Relaxed crystal structures

La2IrAg (Fm-3m), relaxed in PBE:
{"group": "Fm-3m", "cell": {"a": 7.384}, "sites": [["Ag", "4a", 0, 0, 0], ["La", "8c", 0.25, 0.25, 0.25], ["Ir", "4b", 0.5, 0.5, 0.5]]}

Sr2IrAu (Fm-3m), relaxed in PBE:
{"group": "Fm-3m", "cell": {"a": 7.429}, "sites": [["Au", "4a", 0, 0, 0], ["Sr", "8c", 0.25, 0.25, 0.25], ["Ir", "4b", 0.5, 0.5, 0.5]]}

Sr2PdPt (Fm-3m), relaxed in PBE:
{"group": "Fm-3m", "cell": {"a": 7.41}, "sites": [["Pd", "4a", 0, 0, 0], ["Sr", "8c", 0.25, 0.25, 0.25], ["Pt", "4b", 0.5, 0.5, 0.5]]}

CaYPd2 (Fm-3m), relaxed in PBE:
{"group": "Fm-3m", "cell": {"a": 7.033}, "sites": [["Y", "4a", 0, 0, 0], ["Pd", "8c", 0.25, 0.25, 0.25], ["Ca", "4b", 0.5, 0.5, 0.5]]}

Y2RuPd (Fm-3m), relaxed in PBE:
{"group": "Fm-3m", "cell": {"a": 6.914}, "sites": [["Pd", "4a", 0, 0, 0], ["Y", "8c", 0.25, 0.25, 0.25], ["Ru", "4b", 0.5, 0.5, 0.5]]}

CaLuPd2 (Fm-3m), relaxed in PBE:
{"group": "Fm-3m", "cell": {"a": 6.957}, "sites": [["Lu", "4a", 0, 0, 0], ["Pd", "8c", 0.25, 0.25, 0.25], ["Ca", "4b", 0.5, 0.5, 0.5]]}

Y2PdCu (Fm-3m), relaxed in PBE:
{"group": "Fm-3m", "cell": {"a": 7.006}, "sites": [["Pd", "4a", 0, 0, 0], ["Y", "8c", 0.25, 0.25, 0.25], ["Cu", "4b", 0.5, 0.5, 0.5]]}
